Relaxed surfaces of CoNi2B (Pnma)

Miller indices refer to the conventional cell with roughly a = 5.1 Å, b = 6.6 Å, c = 4.4 Å. A slab's termination, or an adsorbate's site, needn't be the most stable one. Unless it was free, the lattice is the bulk crystal's, which may come from another functional.

A (110) slab (12 B, 12 Co and 24 Ni atoms, net moment 24.7 μB), relaxed in r2SCAN:
48
Lattice="4.375 0 0 0 8.3267 0 0 0 25.245" pbc="T T F"
Ni 3.759 0.004 7.144
B 2.506 1.513 7.2
Ni 2.792 3.474 7.504
Co 2.765 6.035 7.525
Co 0.605 2.141 7.591
Ni 0.617 4.647 7.626
B 0.361 6.583 7.894
Ni 1.561 8.203 8.073
Ni 2.909 1.614 9.114
B 4.081 3.265 9.061
Co 3.828 7.665 9.44
Co 1.617 3.695 9.634
Ni 3.694 5.166 9.599
Ni 1.498 6.234 9.587
Ni 0.711 1.444 10.117
B 1.937 8.149 10.075
Ni 3.711 3.216 11.057
B 2.442 4.807 11.14
Co 2.758 0.97 11.546
Ni 2.846 6.744 11.549
Ni 0.651 7.837 11.621
Co 0.561 5.302 11.726
B 0.288 1.436 12.092
Ni 1.522 3.057 12.131
Ni 2.853 4.822 13.114
B 4.087 6.443 13.153
Co 3.814 2.577 13.519
Ni 3.724 0.042 13.624
Ni 1.529 1.135 13.696
Co 1.617 6.909 13.699
B 1.933 3.073 14.105
Ni 0.664 4.663 14.188
Ni 3.664 6.435 15.128
B 2.438 8.057 15.17
Ni 0.681 2.713 15.646
Co 2.758 4.184 15.611
Ni 2.877 1.645 15.658
Co 0.547 0.214 15.805
Ni 1.466 6.266 16.131
B 0.294 4.614 16.184
Ni 2.814 8.003 17.172
B 4.014 1.296 17.351
Ni 3.758 3.232 17.619
Co 1.61 1.844 17.72
Ni 1.583 4.405 17.741
Co 3.77 5.738 17.654
B 1.869 6.366 18.045
Ni 0.616 7.875 18.101

A (010) slab (8 B, 8 Co and 16 Ni atoms, net moment 16.1 μB), relaxed in r2SCAN:
32
Lattice="4.375 0 0 0 5.195 0 0 0 26.2324" pbc="T T F"
Ni 2.886 0.914 7.086
Ni 3.677 3.512 7.086
Co 0.612 0.129 8.141
Co 1.576 2.726 8.141
B 4.068 1.98 8.255
B 2.495 4.578 8.255
Ni 2.868 0.938 9.496
Ni 3.695 3.535 9.496
Ni 0.685 1.686 10.238
Ni 1.503 4.283 10.238
B 1.906 0.625 11.485
Co 2.754 2.477 11.497
B 0.281 3.223 11.485
Co 3.809 5.074 11.497
Ni 0.658 1.663 12.707
Ni 1.529 4.261 12.707
Ni 2.846 0.934 13.526
Ni 3.717 3.532 13.526
Co 0.566 0.121 14.735
B 4.094 1.972 14.748
Co 1.621 2.718 14.735
B 2.469 4.57 14.748
Ni 2.872 0.912 15.994
Ni 3.69 3.509 15.994
Ni 0.68 1.66 16.736
Ni 1.507 4.257 16.736
B 1.88 0.617 17.977
B 0.307 3.215 17.977
Co 2.799 2.469 18.091
Co 3.763 5.066 18.091
Ni 0.698 1.683 19.147
Ni 1.489 4.281 19.147

A (101) slab (16 B, 16 Co and 32 Ni atoms, net moment 34.3 μB), relaxed in r2SCAN:
64
Lattice="6.5074 0 0 0 6.7918 0 0 0 26.7046" pbc="T T F"
Co 4.881 6.618 7.212
Ni 3.633 4.512 7.305
Ni 6.128 4.512 7.305
Co 1.627 3.118 7.391
B 1.627 1.148 7.796
Ni 3.621 1.97 8.103
Ni 6.14 1.97 8.103
B 1.627 4.962 8.098
Ni 0.428 6.501 8.402
Ni 2.826 6.501 8.402
B 4.881 3.525 8.456
B 4.881 0.674 9.002
Ni 0.402 3.933 9.448
Ni 2.851 3.933 9.448
Co 4.881 5.382 9.419
Co 1.627 1.81 9.678
Co 4.881 2.662 10.302
Co 1.627 5.894 10.525
Ni 3.65 0.508 10.583
Ni 6.111 0.508 10.583
B 1.627 3.953 11.073
B 1.627 0.892 11.501
Ni 3.661 4.795 11.57
Ni 6.1 4.795 11.57
Ni 0.395 2.504 11.764
Ni 2.859 2.504 11.764
B 4.881 6.398 11.9
B 4.881 3.327 12.25
Ni 0.402 6.752 12.806
Ni 2.852 6.752 12.806
Co 4.881 1.398 12.854
Co 1.627 4.612 12.993
Co 4.881 5.505 13.712
Co 1.627 1.928 13.85
Ni 3.656 3.365 13.898
Ni 6.105 3.365 13.898
B 1.627 6.79 14.455
B 1.627 3.719 14.805
Ni 3.649 0.821 14.94
Ni 6.112 0.821 14.94
Ni 0.408 5.322 15.134
Ni 2.846 5.322 15.134
B 4.881 2.433 15.203
B 4.881 6.164 15.632
Ni 0.396 2.818 16.121
Ni 2.857 2.818 16.121
Co 4.881 4.224 16.18
Co 1.627 0.663 16.403
Co 4.881 1.515 17.026
Co 1.627 4.735 17.286
Ni 3.656 6.184 17.257
Ni 6.105 6.184 17.257
B 1.627 2.651 17.702
B 1.627 6.592 18.248
Ni 3.681 3.616 18.302
Ni 6.08 3.616 18.302
Ni 0.367 1.355 18.602
Ni 2.886 1.355 18.602
B 4.881 5.156 18.606
B 4.881 2.177 18.909
Co 4.881 0.208 19.314
Ni 0.38 5.605 19.4
Ni 2.874 5.605 19.4
Co 1.627 3.5 19.492

A (001) slab (12 B, 12 Co and 24 Ni atoms, net moment 24.9 μB), relaxed in r2SCAN:
48
Lattice="5.195 0 0 0 6.5074 0 0 0 26.6142" pbc="T T F"
B 3.101 4.881 7.328
Co 0.357 1.627 7.38
Ni 1.677 3.639 7.489
Ni 1.677 6.122 7.489
Ni 4.288 3.615 8.125
Ni 4.288 6.146 8.125
Co 2.638 1.627 8.413
B 0.584 4.881 8.661
B 4.529 1.627 9.096
Co 2.506 4.881 9.483
Ni 0.868 0.395 9.633
Ni 0.868 2.859 9.633
Ni 3.558 0.4 10.434
Ni 3.558 2.853 10.434
Co 5.095 4.881 10.587
B 1.975 1.627 10.835
B 3.247 4.881 11.366
Co 0.125 1.627 11.723
Ni 1.699 3.653 11.781
Ni 1.699 6.109 11.781
Co 2.741 1.627 12.719
Ni 4.25 3.656 12.655
Ni 4.25 6.105 12.655
B 0.626 4.881 12.996
B 4.569 1.627 13.619
Co 2.454 4.881 13.895
Ni 0.945 0.402 13.959
Ni 0.945 2.852 13.959
Ni 3.496 0.399 14.833
Ni 3.496 2.855 14.833
Co 5.07 4.881 14.891
B 1.948 1.627 15.248
B 3.22 4.881 15.779
Co 0.1 1.627 16.027
Ni 1.637 3.654 16.181
Ni 1.637 6.107 16.181
Ni 4.327 3.649 16.981
Ni 4.327 6.112 16.981
Co 2.689 1.627 17.131
B 0.666 4.881 17.519
B 4.611 1.627 17.953
Co 2.557 4.881 18.201
Ni 0.907 0.362 18.489
Ni 0.907 2.892 18.489
Ni 3.518 0.386 19.125
Ni 3.518 2.868 19.125
Co 4.838 4.881 19.234
B 2.094 1.627 19.287

A (011) slab (12 B, 12 Co and 24 Ni atoms, net moment 24.8 μB), relaxed in r2SCAN:
48
Lattice="5.195 0 0 0 7.8413 0 0 0 24.0206" pbc="T T F"
Co 2.619 0.295 7.234
Co 5.173 4.216 7.234
Ni 1.822 2.591 7.392
Ni 0.776 6.511 7.392
B 3.231 3.916 7.696
B 4.562 7.837 7.696
Ni 4.19 2.1 7.962
Ni 3.603 6.02 7.962
Ni 0.847 0.752 8.722
Ni 1.75 4.673 8.722
B 0.598 2.94 8.93
B 2 6.861 8.93
Ni 3.548 0.25 9.456
Ni 4.245 4.171 9.456
Co 2.44 2.472 9.781
Co 0.157 6.393 9.781
Co 5.064 1.965 10.612
Co 2.728 5.886 10.612
Ni 1.642 0.225 10.967
Ni 0.955 4.146 10.967
B 3.231 1.432 11.328
B 4.562 5.353 11.328
Ni 3.509 3.669 11.69
Ni 4.284 7.59 11.69
Ni 1.686 2.25 12.331
Ni 0.911 6.17 12.331
B 0.633 0.566 12.693
B 1.964 4.487 12.693
Ni 4.24 1.773 13.053
Ni 3.553 5.694 13.053
Co 2.467 0.033 13.408
Co 0.131 3.953 13.408
Co 2.755 3.446 14.239
Co 5.038 7.367 14.239
Ni 0.95 1.748 14.564
Ni 1.647 5.668 14.564
B 4.597 2.979 15.091
B 3.195 6.899 15.091
Ni 3.445 1.246 15.299
Ni 4.348 5.166 15.299
Ni 1.005 3.819 16.059
Ni 1.592 7.74 16.059
B 1.965 2.003 16.325
B 0.633 5.923 16.325
Ni 3.373 3.328 16.629
Ni 4.419 7.249 16.629
Co 0.022 1.703 16.786
Co 2.576 5.624 16.786

A (201) slab (20 B, 20 Co and 40 Ni atoms, net moment 41.7 μB), relaxed in r2SCAN:
80
Lattice="6.5074 0 0 0 10.176 0 0 0 24.8201" pbc="T T F"
Co 4.881 1.12 7.202
B 4.881 5.125 7.318
B 1.627 2.686 7.518
Ni 3.606 3.516 7.505
Ni 6.155 3.516 7.505
Co 4.881 7.203 7.698
Ni 0.328 5.793 7.907
Ni 2.926 5.793 7.907
Ni 3.642 9.286 7.92
Ni 6.119 9.286 7.92
Ni 0.435 1.369 8.352
Ni 2.819 1.369 8.352
Co 1.627 7.937 8.415
B 1.627 9.951 8.513
B 4.881 2.498 8.606
Co 1.627 3.985 8.894
Co 4.881 4.872 9.266
B 1.627 6.184 9.449
B 4.881 8.78 9.381
Co 4.881 0.647 9.658
Ni 3.625 7.224 9.766
Ni 6.136 7.224 9.766
Ni 3.642 2.864 10.15
Ni 6.119 2.864 10.15
Ni 0.416 9.514 10.153
Ni 2.837 9.514 10.153
Co 1.627 1.516 10.573
Ni 0.391 5.14 10.699
Ni 2.863 5.14 10.699
B 1.627 3.519 10.853
B 4.881 6.112 10.889
Co 1.627 7.527 11.127
Co 4.881 8.689 11.443
B 4.881 2.434 11.672
B 1.627 10.017 11.711
Ni 3.658 0.814 11.904
Ni 6.103 0.814 11.904
Co 4.881 4.437 12.023
Ni 0.405 3.064 12.422
Ni 2.849 3.064 12.422
Ni 3.659 6.679 12.399
Ni 6.102 6.679 12.399
Co 1.627 5.306 12.797
Ni 0.404 8.93 12.916
Ni 2.85 8.93 12.916
B 1.627 7.309 13.148
B 4.881 9.902 13.109
Co 1.627 1.055 13.377
Co 4.881 2.216 13.693
B 1.627 3.631 13.931
B 4.881 6.225 13.967
Ni 3.645 4.603 14.121
Ni 6.116 4.603 14.121
Co 4.881 8.227 14.247
Ni 3.67 0.229 14.667
Ni 6.091 0.229 14.667
Ni 0.388 6.88 14.67
Ni 2.866 6.88 14.67
Ni 0.372 2.52 15.055
Ni 2.882 2.52 15.055
Co 1.627 9.097 15.162
B 1.627 0.963 15.439
B 4.881 3.56 15.371
Co 1.627 4.872 15.554
Co 4.881 5.758 15.926
B 1.627 7.245 16.214
B 4.881 9.968 16.307
Co 4.881 1.806 16.405
Ni 3.689 8.375 16.468
Ni 6.072 8.375 16.468
Ni 0.389 0.458 16.9
Ni 2.865 0.458 16.9
Ni 3.582 3.951 16.913
Ni 6.179 3.951 16.913
Co 1.627 2.541 17.122
Ni 0.353 6.228 17.315
Ni 2.901 6.228 17.315
B 4.881 7.058 17.302
B 1.627 4.618 17.502
Co 1.627 8.623 17.618

A (121) slab (20 B, 20 Co and 40 Ni atoms, net moment 41.1 μB), relaxed in r2SCAN:
80
Lattice="6.7918 0 0 -1.1554 9.3349 0 0 0 25.473" pbc="T T F"
Ni 2.381 1.536 7.153
B 1.998 9.14 7.283
B 5.081 8.737 7.483
Ni 5.142 6.734 7.609
Ni 4.83 0.722 7.678
Co 0.282 8.243 7.796
Co 0.991 3.493 7.891
Ni 3.256 5.203 7.963
Co 2.947 7.651 8.147
Ni 0.941 5.916 8.281
Ni 0.334 1.085 8.365
Co 3.762 2.891 8.477
Ni 5.672 4.525 8.514
B 5.75 2.512 8.552
B 1.93 2.191 9.117
Ni 2.883 0.398 9.204
B -0.687 6.598 9.296
Ni 5.099 8.382 9.4
B 2.33 6.324 9.634
Ni 2.281 4.26 9.927
Co 4.285 5.913 9.997
Co 5.099 1.194 10.108
Ni 0.859 7.63 10.101
Ni 0.279 2.827 10.153
Ni 4.823 3.581 10.627
Co 0.078 5.246 10.609
Ni 3.138 8.089 10.73
Co 0.885 0.515 10.757
Ni 2.871 2.114 10.913
B 2.821 0.076 11.189
B 4.731 9.136 11.426
Ni 5.683 7.342 11.476
B 3.212 4.211 11.714
Ni 2.282 5.995 11.659
B 6.251 3.905 12.009
Ni 6.268 1.885 12.254
Co 1.421 3.498 12.367
Ni 4.812 5.276 12.393
Ni 4.292 0.489 12.482
Co 1.03 8.041 12.515
Ni 1.992 1.124 12.991
Co 4.099 2.907 12.958
Ni 0.318 5.671 13.08
Co 3.708 7.45 13.106
Ni 5.653 9.062 13.219
B 5.67 7.042 13.464
Ni 2.847 4.952 13.814
B 1.917 6.736 13.759
B 0.398 1.811 14.047
Ni 6.238 3.605 13.997
B 3.464 1.536 14.284
Ni 2.258 8.833 14.56
Co 5.399 1.097 14.716
Ni 1.991 2.858 14.743
Ni 0.306 7.366 14.846
Co 5.051 5.701 14.864
Ni 4.85 8.12 15.32
Co 1.186 0.419 15.365
Ni 4.27 3.318 15.372
Co 0.844 5.034 15.476
Ni 2.848 6.687 15.546
B 2.799 4.624 15.839
Ni 0.03 2.565 16.073
B 5.816 4.349 16.177
Ni 3.401 1.214 16.269
B 3.199 8.757 16.356
B -0.621 8.435 16.921
Ni -0.543 6.422 16.959
Co 1.367 8.057 16.996
Ni 5.951 0.528 17.108
Ni 4.188 5.031 17.192
Co 2.182 3.296 17.326
Ni 1.874 5.745 17.51
Co 4.138 7.454 17.582
Co 4.847 2.705 17.677
Ni 1.454 0.891 17.795
Ni -0.013 4.213 17.864
B 0.048 2.21 17.99
B 3.131 1.808 18.19
Ni 3.903 0.076 18.32

A (111) slab (16 B, 16 Co and 32 Ni atoms, net moment 33.5 μB), relaxed in r2SCAN:
64
Lattice="6.7918 0 0 2.8182 7.3174 0 0 0 25.7176" pbc="T T F"
Ni 7.719 2.416 7.244
Ni 5.187 5.17 7.377
Co 3.726 7.31 7.43
Ni 5.653 1.295 7.748
B 6.084 3.436 7.73
Ni 7.639 4.721 8.084
B 2.329 3.383 8.188
Co 6.605 6.946 8.16
B 8.591 6.696 8.368
Ni 3.149 5.257 8.627
Co 4.295 3.068 8.678
Ni 2.383 1.452 8.954
B 4.771 6.535 8.955
Co 6.84 2.631 9.449
Ni 5.743 4.857 9.643
Ni 0.337 0.178 9.789
Ni 4.842 1.007 9.994
Ni 2.269 3.612 10.184
Co 7.942 5.908 10.238
Ni 5.673 7.059 10.68
B 3.211 1.937 10.765
Ni 4.814 3.177 11.125
Co 3.694 5.475 11.053
B 6.262 1.769 11.209
Ni 7.104 3.812 11.628
B 5.634 5.223 11.617
Co 1.43 1.507 11.656
B 8.7 5.031 11.93
Ni 9.088 7.251 12.056
Co 4.09 1.14 12.409
Ni 2.834 3.343 12.524
Ni 7.107 6.009 12.729
Ni 4.814 6.761 12.988
Ni 6.269 2.11 13.194
Co 5.013 4.312 13.309
Ni 2.833 5.519 13.661
B 0.403 0.422 13.788
B 3.469 0.229 14.101
Ni 1.999 1.64 14.089
Co 7.673 3.945 14.061
B 2.84 3.684 14.509
Ni 4.288 2.276 14.593
Co 8.226 7.295 14.664
B 5.892 3.516 14.953
Ni 6.248 5.711 15.037
Ni 6.834 1.84 15.534
Co 3.979 6.862 15.479
Ni 4.26 4.445 15.724
Ni 8.766 5.275 15.928
Ni 3.359 0.595 16.075
Co 2.263 2.822 16.269
Ni 6.72 4.001 16.763
B 7.15 6.235 16.763
Co 4.808 2.385 17.039
Ni 5.953 0.195 17.091
B 3.33 6.073 17.35
B 6.773 2.069 17.53
Ni 1.464 0.731 17.634
Co 5.316 5.824 17.557
B 3.019 2.017 17.987
Ni 3.45 4.158 17.969
Ni 3.915 0.282 18.341
Co 8.195 5.46 18.287
Ni 1.383 3.036 18.474

A (021) slab (16 B, 16 Co and 32 Ni atoms, net moment 32.5 μB), relaxed in r2SCAN:
64
Lattice="5.195 0 0 0 10.9045 0 0 0 24.3299" pbc="T T F"
Ni 0.83 8.769 7.123
Co 2.622 10.389 7.436
Ni 3.56 8.158 7.578
B 0.636 4.942 7.65
Ni 1.699 6.572 7.696
B 4.568 9.945 7.763
Co 2.407 4.141 7.962
Ni 4.219 5.891 8.1
Ni 1.79 1.63 8.288
Co 5.107 3.326 8.52
Ni 4.22 0.966 8.653
B 1.996 8.637 8.706
Ni 0.849 10.338 8.997
B 3.243 2.687 9.071
Co 0.142 7.827 9.255
Ni 3.594 9.638 9.543
Ni 0.884 5.349 9.652
Co 2.737 7.067 9.819
B 0.597 1.373 9.88
Ni 3.534 4.645 10.106
Ni 1.652 3.098 10.279
B 4.563 6.37 10.419
Co 2.468 0.704 10.53
Ni 4.285 2.398 10.752
Ni 1.68 9.05 10.907
Co 5.089 10.81 11.182
B 1.983 5.066 11.337
Ni 4.297 8.347 11.453
Ni 0.958 6.807 11.606
B 3.254 10.09 11.676
Co 0.136 4.404 11.866
Ni 3.521 6.11 12.097
Ni 0.924 1.843 12.233
Co 2.734 3.549 12.464
Ni 3.555 1.146 12.724
B 0.656 8.768 12.654
Ni 1.7 10.51 12.877
B 4.581 2.887 12.993
Co 2.492 8.048 13.148
Ni 4.277 9.808 13.423
Ni 1.688 5.555 13.578
Co 5.066 7.249 13.799
B 1.966 1.583 13.911
Ni 4.25 4.855 14.051
Ni 0.936 3.308 14.224
B 3.195 6.58 14.449
Co 0.14 0.886 14.511
Ni 3.481 2.604 14.678
Ni 0.997 9.219 14.787
Co 2.739 0.126 15.075
B 0.645 5.266 15.259
Ni 3.446 8.519 15.333
B 4.593 10.221 15.624
Ni 1.623 6.987 15.677
Co 2.51 4.627 15.81
Ni 4.388 6.323 16.042
Ni 1.622 2.062 16.23
Co 5.004 3.812 16.367
Ni 4.297 1.382 16.634
B 1.971 8.913 16.567
B 3.233 3.011 16.68
Ni 0.962 10.7 16.751
Co 0.024 8.469 16.894
Ni 3.428 10.088 17.207

A (122) slab (24 B, 24 Co and 48 Ni atoms, net moment 49 μB), relaxed in r2SCAN:
96
Lattice="7.8413 0 0 -2.441 11.0061 0 0 0 23.5378" pbc="T T F"
Co 0.051 5.548 7.127
Ni 5.757 4.166 7.202
Co -0.579 8.177 7.205
B -0.938 10.168 7.255
Ni 2.261 0.975 7.433
Ni 6.212 1.665 7.359
Ni 1.686 3.598 7.391
Ni 1.17 9.926 7.503
B 0.547 2.038 7.583
Ni 1.709 7.288 7.657
Ni 5.083 9.244 7.678
B 4.38 0.799 7.833
Co 3.439 5.35 7.843
B 2.88 8.867 7.762
Ni 5.621 6.462 7.875
Co 3.947 2.761 7.954
Co 0.149 0.417 8.585
Ni 3.261 10.535 8.627
Co -0.534 3.231 8.736
B -1.003 5.208 8.789
Ni 3.774 7.613 8.92
B 5.873 8.078 9.047
Ni -0.659 9.632 9.123
B 2.892 3.945 9.237
Ni 1.216 5.067 9.202
Ni -0.201 7.027 9.24
Ni 1.686 2.329 9.405
Ni 5.111 4.357 9.467
Co 3.389 0.553 9.624
B 2.004 6.861 9.604
Co 1.614 8.829 9.638
Ni 5.573 1.686 9.658
B 6.877 0.304 10.355
Co 4.917 9.333 10.383
Ni 3.253 5.531 10.464
Co 5.492 6.639 10.466
Ni 3.708 2.807 10.694
Ni -0.658 4.808 10.739
Ni 1.228 0.138 10.882
Ni -0.207 2.095 10.916
B 5.953 3.23 10.931
B 0.524 10.023 10.925
Ni 2.702 10.454 11.089
Ni -0.727 8.44 11.193
Ni 3.191 7.814 11.327
B 2.006 1.929 11.366
Co 1.568 3.914 11.404
Co 0.998 6.677 11.361
Co 4.869 4.47 12.134
Ni 3.246 0.57 12.211
Co 5.439 1.707 12.177
B 4.431 6.455 12.172
Ni 4.723 10.95 12.345
Ni 1.294 8.936 12.449
B 0.484 5.154 12.606
Ni -1.198 6.289 12.621
B 3.472 9.367 12.613
Ni 5.209 8.246 12.655
Ni -0.747 3.576 12.799
Ni 2.729 5.577 12.844
Co 0.945 1.745 13.072
Ni 3.184 2.853 13.073
B -0.44 8.08 13.183
Co -0.921 10.057 13.155
B 4.433 1.523 13.934
Ni 0.864 6.698 13.88
Co 3.048 7.831 13.914
Co 2.382 10.561 13.9
Ni 1.326 4.027 14.071
Ni 4.751 6.055 14.133
Ni 6.638 1.357 14.297
Ni 5.221 3.317 14.336
B 3.545 4.439 14.301
Ni 4.655 9.758 14.415
B 0.564 0.306 14.491
Ni 2.663 0.771 14.618
B -0.402 3.176 14.748
Co -0.871 5.153 14.802
Ni 0.735 8.855 14.911
Co -1.553 7.967 14.953
Co 2.49 5.623 15.584
Ni 0.816 1.922 15.663
Co 2.998 3.034 15.695
B 2.057 7.585 15.705
B 1.116 10.523 15.776
Ni 4.728 1.096 15.881
Ni -1.087 10.146 15.86
B 5.89 6.346 15.955
Ni 2.826 9.464 16.035
Ni 4.751 4.786 16.146
Ni 4.176 7.409 16.105
Ni 0.225 6.719 16.179
Co 7.017 0.207 16.333
Ni 0.68 4.218 16.336
B 4.934 9.222 16.283
Co 6.386 2.836 16.411

A (120) slab (16 B, 16 Co and 32 Ni atoms, net moment 32.6 μB), relaxed in r2SCAN:
64
Lattice="4.375 0 0 0 12.2596 0 0 0 24.7602" pbc="T T F"
Ni 2.803 0.489 7.116
B 2.516 10.846 7.381
Ni 0.757 7.371 7.487
Co 3.852 5.181 7.623
Co 0.605 11.587 7.62
Ni 3.755 9.419 7.775
B 1.853 5.741 7.905
Ni 1.546 3.844 8.113
Ni 3.719 2.757 8.358
B 4.027 0.824 8.64
Co 2.821 7.361 8.749
Ni 1.551 9.565 8.702
Co 1.543 1.485 8.896
B 0.296 8.016 9.248
Ni 2.845 11.547 9.198
Ni 0.687 6.04 9.518
Ni 2.841 5.007 9.8
B 2.461 3.036 9.932
Co 3.823 9.561 10.243
Ni 0.667 11.777 10.187
Co 0.549 3.65 10.343
Ni 3.651 1.493 10.481
B 1.895 10.196 10.634
Ni 1.547 8.217 10.799
Ni 3.712 7.187 11.141
B 4.09 5.209 11.383
Ni 1.478 1.688 11.521
Co 2.751 11.758 11.667
Ni 2.837 3.664 11.843
Co 1.61 5.851 11.762
B 0.264 0.144 12.045
Ni 0.646 10.438 12.241
Ni 2.833 9.374 12.519
B 2.452 7.409 12.715
Ni 0.65 3.889 12.917
Co 3.798 1.702 12.999
Co 0.564 8.055 13.093
Ni 3.665 5.864 13.239
B 1.903 2.344 13.377
Ni 1.525 0.366 13.62
Ni 3.734 11.595 13.961
B 4.082 9.616 14.126
Ni 1.464 6.059 14.279
Co 2.736 3.903 14.418
Co 1.636 10.252 14.517
Ni 2.854 8.035 14.573
B 0.274 4.517 14.828
Ni 0.654 2.546 14.961
Ni 2.874 1.513 15.242
B 2.483 11.796 15.513
Ni 0.658 8.266 15.563
Co 3.731 6.068 15.864
Co 0.633 0.191 16.012
B 1.839 6.729 16.12
Ni 3.739 10.248 16.058
Ni 1.531 4.796 16.402
Ni 3.733 3.708 16.647
B 4.04 1.811 16.855
Ni 1.568 10.393 16.985
Co 1.665 2.372 17.137
Co 2.793 8.225 17.141
Ni 2.944 0.181 17.273
B 0.329 8.966 17.379
Ni 0.616 7.064 17.644

A (210) slab (20 B, 20 Co and 40 Ni atoms, net moment 41.5 μB), relaxed in r2SCAN with the first 28 atoms held:
80
Lattice="4.375 0 0 0 14.0133 0 0 0 25.8607" pbc="T T F"
B 2.453 0.183 11.145
B 1.922 3.669 11.102
B 4.11 7.189 11.145
B 0.265 10.676 11.102
Ni 0.666 5.193 11.613
Ni 1.521 12.2 11.613
Co 0.557 0.458 11.835
Co 1.631 7.465 11.835
Ni 2.854 1.899 12.137
Ni 3.709 8.905 12.137
Ni 0.666 2.916 12.522
Ni 1.521 9.923 12.522
Co 2.744 4.356 12.824
Co 3.818 11.363 12.824
Ni 3.709 6.628 13.046
Ni 2.854 13.635 13.046
B 0.265 4.632 13.514
B 1.922 11.639 13.514
B 4.11 1.146 13.557
B 2.453 8.152 13.557
Ni 1.521 6.156 14.026
Ni 0.666 13.162 14.026
Co 1.631 1.421 14.247
Co 0.557 8.428 14.247
Ni 3.709 2.861 14.549
Ni 2.854 9.868 14.549
Ni 1.521 3.879 14.935
Ni 0.666 10.886 14.935
Co 1.46 5.664 7.22
Co 0.727 12.67 7.22
Ni 3.719 6.987 7.38
Ni 2.843 13.993 7.38
Ni 0.653 1.035 7.751
Ni 1.534 8.042 7.751
Co 2.772 2.358 8.034
Co 3.79 9.364 8.034
Ni 3.786 4.635 8.156
Ni 2.776 11.642 8.156
B 0.333 2.778 8.58
B 1.855 9.785 8.58
B 2.573 6.179 8.763
B 3.989 13.186 8.763
Ni 1.571 4.234 9.191
Ni 0.617 11.24 9.191
Co 0.569 6.507 9.395
Co 1.619 13.514 9.395
Ni 3.713 0.925 9.776
Ni 2.849 7.932 9.776
Ni 1.509 1.961 10.093
Ni 0.679 8.968 10.093
Co 3.815 3.395 10.352
Co 2.748 10.401 10.352
Ni 2.859 5.658 10.667
Ni 3.703 12.664 10.667
Co 3.792 5.297 15.277
Co 2.771 12.303 15.277
Ni 3.69 0.567 15.44
Ni 2.872 7.573 15.44
B 2.464 2.129 15.969
B 1.873 5.546 15.993
B 4.098 9.135 15.969
B 0.314 12.552 15.993
Ni 1.502 0.111 16.398
Ni 0.685 7.118 16.398
Co 0.534 2.415 16.585
Co 1.654 9.422 16.585
Ni 2.752 3.841 17.039
Ni 3.81 10.847 17.039
Ni 0.513 4.884 17.534
Ni 1.674 11.89 17.534
Ni 2.89 1.525 17.829
Co 2.695 6.246 17.755
Ni 3.672 8.532 17.829
Co 3.868 13.253 17.755
B 4.148 3.073 18.214
B 2.415 10.08 18.214
B 0.248 6.728 18.26
B 1.939 13.734 18.26
Ni 0.677 1.218 18.634
Ni 1.51 8.224 18.634
